Relaxed structures: Fm-3m Au(111) on P63/mmc AlTi4N3(0001)

1 cell of Au(111) on 1 of AlTi4N3(0001), with [1-10] along [11-20]; the film is strained by +2.5% and +2.5% in the plane and −3.2% along its normal. The learned potential PET-MAD placed the film on the substrate, for up to three pairs of terminations. DFT then relaxed up to 6 Å on each side of the interface, with the rest of the substrate held and the rest of the film rigid, and the same atoms of each slab alone.

The interface (AlAu5N3Ti4), relaxed in r2SCAN+rVV10:
13
Lattice="2.9785 0 0 -1.4892 2.5794 0 0 0 34.56" pbc="T T F"
Al 1.485 0.855 6.871
Ti 1.485 2.578 9.092
N -0.004 1.719 10.245
Ti 1.482 0.859 11.44
N 1.484 2.578 12.68
Ti -0.002 1.717 13.94
N 1.488 0.856 15.154
Ti 1.49 2.574 16.272
Au 0.003 1.714 18.449
Au 1.477 0.861 20.784
Au 2.948 0.01 23.072
Au -0.03 1.726 25.36
Au 1.46 0.868 27.699

The strained slab of Fm-3m Au(111) alone (Au5), relaxed in r2SCAN+rVV10:
5
Lattice="2.9785 0 0 -1.4892 2.5794 0 0 0 22.4" pbc="T T F"
Au -0.025 1.724 6.631
Au 1.475 0.856 8.928
Au 1.48 2.572 11.198
Au -0.009 1.709 13.487
Au 1.481 0.851 15.825

The interface (AlAu5N3Ti4), relaxed in r2SCAN+rVV10:
13
Lattice="2.9785 0 0 -1.4892 2.5794 0 0 0 34.56" pbc="T T F"
Ti 1.491 2.573 6.961
N 1.49 0.859 8.095
Ti 0 1.719 9.326
N -1.485 2.578 10.564
Ti 1.494 0.859 11.812
N 0.003 1.719 13.017
Ti -1.485 2.578 14.166
Al 1.498 0.856 16.353
Au -1.477 2.574 18.363
Au 0.005 1.716 20.705
Au 1.489 0.858 22.983
Au 1.489 2.574 25.272
Au 0 1.716 27.61
